Relaxed structures: P42/mnm TaO2(100) on P-3m1 PtSe2(0001)

6 cells of TaO2(100) on 7 of PtSe2(0001), with [013] along [5-4-10]; the film is strained by −0.1% and −0.3% in the plane and +0.3% along its normal. The learned potential PET-MAD placed the film on the substrate, for up to three pairs of terminations. DFT then relaxed up to 6 Å on each side of the interface, with the rest of the substrate held and the rest of the film rigid, and the same atoms of each slab alone.

The interface (60 O, 21 Pt, 42 Se and 30 Ta atoms), relaxed in r2SCAN+rVV10:
153
Lattice="-1.8651 9.6915 0 -7.4606 -6.461 0 0 0 43.2" pbc="T T F"
Se -7.455 -2.155 7.508
Se -3.725 -2.155 7.508
Se -5.59 1.076 7.508
Se -1.86 1.076 7.508
Se -7.455 4.306 7.508
Se -3.725 4.306 7.508
Se -1.86 7.537 7.508
Pt -5.59 -3.232 8.813
Pt -7.455 -0.001 8.813
Pt -3.725 -0.001 8.813
Pt -9.32 3.23 8.813
Pt -5.59 3.23 8.813
Pt -1.86 3.229 8.813
Pt -3.725 6.46 8.813
Se -7.458 -4.309 10.099
Se -5.593 -1.078 10.099
Se -1.863 -1.078 10.099
Se -7.458 2.153 10.099
Se -3.728 2.153 10.099
Se -5.593 5.383 10.099
Se -1.863 5.383 10.099
Se -7.461 -2.154 12.799
Se -3.73 -2.154 12.799
Se -5.595 1.077 12.799
Se -1.865 1.077 12.799
Se -7.461 4.307 12.799
Se -3.73 4.307 12.799
Se -1.865 7.538 12.799
Pt -5.595 -3.231 14.102
Pt -7.461 0 14.102
Pt -3.73 0 14.102
Pt 0 0 14.102
Pt -5.595 3.231 14.102
Pt -1.865 3.231 14.102
Pt -3.73 6.461 14.102
Se -7.461 -4.307 15.404
Se -5.595 -1.077 15.404
Se -1.865 -1.077 15.404
Se -7.461 2.154 15.404
Se -3.73 2.154 15.404
Se -5.595 5.384 15.404
Se -1.865 5.384 15.404
Se -3.727 -2.2 18.099
Se -5.608 1.06 18.112
Se -1.839 1.073 18.13
Se -7.47 4.307 18.14
Se -3.692 4.28 18.118
Se -1.836 7.538 18.144
Se -7.459 -2.159 18.168
Pt -5.583 -3.241 19.439
Pt -3.722 -0.026 19.367
Pt -9.317 3.223 19.446
Pt -5.582 3.215 19.39
Pt -3.712 6.442 19.396
Pt -7.45 -0.006 19.452
Pt -1.859 3.212 19.453
Se -5.555 -1.068 20.729
Se -1.89 -1.102 20.711
Se -3.747 2.09 20.688
Se -7.431 2.166 20.737
Se -5.562 5.371 20.689
Se -7.447 -4.324 20.78
Se -1.867 5.377 20.76
O -7.519 0.206 23.343
O -3.606 3.407 23.332
O -2.175 1.06 23.575
O -2.069 8.492 23.569
O -6.032 -2.387 23.69
O -6.018 5.152 23.712
Ta -6.405 -0.669 24.611
Ta -0.795 0.269 24.56
Ta -4.376 4.556 24.637
Ta -4.638 -3.056 24.736
Ta -8.135 1.344 24.831
Ta -2.639 2.554 24.818
O -4.493 -1.107 25.349
O -6.172 1.12 25.418
O -0.701 2.151 25.414
O -8.25 3.33 25.412
O -4.546 6.5 25.363
O -2.574 4.514 25.454
O -1.752 -0.566 25.941
O -7.327 -1.606 26.024
O -5.451 3.749 26.023
O -3.624 1.556 26.08
O -1.789 6.978 26.098
O -5.53 -3.835 26.173
Ta -3.528 -0.352 27.048
Ta -7.399 -3.408 27.087
Ta -5.497 1.982 27.101
Ta -7.241 3.941 27.085
Ta -1.623 5.06 27.116
Ta -3.668 7.345 27.055
O -7.229 -5.309 28.023
O -3.584 -2.147 28.029
O -5.376 0.05 27.998
O -3.517 5.458 28.009
O -7.279 2.16 28.082
O -1.703 3.264 28.082
O -2.572 0.585 28.512
O -4.416 2.735 28.542
O -2.601 8.159 28.518
O -6.321 -2.663 28.566
O -8.199 -0.43 28.554
O -6.339 4.911 28.552
Ta -4.531 -2.965 29.545
Ta -6.396 -0.812 29.545
Ta -0.801 0.265 29.545
Ta -8.261 1.342 29.545
Ta -2.666 2.419 29.545
Ta -4.531 4.573 29.545
O -4.631 -1.171 30.594
O -6.497 0.983 30.594
O -0.901 2.059 30.594
O -8.362 3.136 30.594
O -2.766 4.213 30.594
O -4.631 6.367 30.594
O -5.534 -3.836 31.044
O -7.399 -1.682 31.044
O -1.804 -0.606 31.044
O -3.669 1.548 31.044
O -5.534 3.702 31.044
O -1.804 6.932 31.044
Ta -7.345 -3.517 32.017
Ta -3.614 -0.286 32.017
Ta -5.48 1.867 32.017
Ta -7.345 4.021 32.017
Ta -1.749 5.098 32.017
Ta -3.614 7.252 32.017
O -7.294 -5.357 33.048
O -3.563 -2.126 33.048
O -5.429 0.028 33.048
O -7.294 2.181 33.048
O -1.698 3.258 33.048
O -3.564 5.412 33.048
O -6.465 -2.764 33.702
O -8.33 -0.611 33.702
O -2.735 0.466 33.702
O -4.6 2.62 33.702
O -6.465 4.774 33.702
O -2.735 8.004 33.702
Ta -4.566 -3.003 34.403
Ta -6.431 -0.849 34.403
Ta -0.836 0.227 34.403
Ta -8.296 1.304 34.403
Ta -2.701 2.381 34.403
Ta -4.566 4.535 34.403
O -5.175 -1.646 35.646
O -7.04 0.507 35.646
O -1.445 1.584 35.646
O -8.906 2.661 35.646
O -3.31 3.738 35.646
O -5.175 5.892 35.646

The strained slab of P42/mnm TaO2(100) alone (60 O and 30 Ta atoms), relaxed in r2SCAN+rVV10:
90
Lattice="-1.8651 9.6915 0 -7.4606 -6.461 0 0 0 25.6" pbc="T T F"
O -5.481 -2.032 6.641
O -1.885 1.291 6.651
O -7.812 -0.182 6.932
O -3.936 3.089 6.88
O -5.893 5.338 6.893
O -2.228 8.434 6.936
Ta -6.237 -0.853 7.934
Ta -0.8 0.4 7.936
Ta -4.531 4.539 7.893
Ta -8.346 1.246 8.018
Ta -4.503 -2.859 8.132
Ta -2.54 2.396 8.145
O -6.409 1.091 8.676
O -0.579 2.184 8.742
O -8.216 3.182 8.671
O -2.656 4.38 8.725
O -4.427 6.431 8.716
O -4.447 -0.894 8.758
O -7.33 -1.652 9.302
O -1.736 -0.565 9.312
O -5.491 3.71 9.269
O -5.49 -3.852 9.395
O -3.66 1.564 9.405
O -1.802 6.908 9.432
Ta -7.362 -3.412 10.417
Ta -3.485 -0.354 10.424
Ta -5.534 1.931 10.376
Ta -7.262 3.935 10.372
Ta -1.644 5.007 10.392
Ta -3.663 7.334 10.389
O -7.245 -5.344 11.31
O -5.378 0.043 11.318
O -7.317 2.136 11.341
O -3.499 5.436 11.328
O -3.558 -2.151 11.394
O -1.686 3.228 11.394
O -4.469 2.752 11.83
O -6.302 4.865 11.828
O -6.273 -2.67 11.85
O -8.203 -0.482 11.853
O -2.6 0.628 11.854
O -2.582 8.089 11.862
Ta -4.53 -2.986 12.857
Ta -6.395 -0.833 12.857
Ta -0.8 0.244 12.857
Ta -8.26 1.321 12.857
Ta -2.665 2.398 12.857
Ta -4.53 4.552 12.857
O -4.63 -1.192 13.907
O -6.496 0.962 13.907
O -0.9 2.039 13.907
O -8.361 3.115 13.907
O -2.765 4.192 13.907
O -4.63 6.346 13.907
O -5.533 -3.857 14.357
O -7.398 -1.703 14.357
O -1.803 -0.626 14.357
O -3.668 1.527 14.357
O -5.533 3.681 14.357
O -1.803 6.912 14.357
Ta -7.344 -3.538 15.329
Ta -3.614 -0.307 15.329
Ta -5.479 1.846 15.329
Ta -7.344 4 15.329
Ta -1.748 5.077 15.329
Ta -3.614 7.231 15.329
O -7.293 -5.378 16.361
O -3.563 -2.147 16.361
O -5.428 0.007 16.361
O -7.293 2.16 16.361
O -1.697 3.237 16.361
O -3.563 5.391 16.361
O -6.464 -2.785 17.015
O -8.329 -0.632 17.015
O -2.734 0.445 17.015
O -4.599 2.599 17.015
O -6.464 4.753 17.015
O -2.734 7.983 17.015
Ta -4.565 -3.024 17.715
Ta -6.43 -0.87 17.715
Ta -0.835 0.206 17.715
Ta -8.296 1.283 17.715
Ta -2.7 2.36 17.715
Ta -4.565 4.514 17.715
O -5.174 -1.667 18.959
O -7.04 0.486 18.959
O -1.444 1.563 18.959
O -8.905 2.64 18.959
O -3.309 3.717 18.959
O -5.174 5.871 18.959
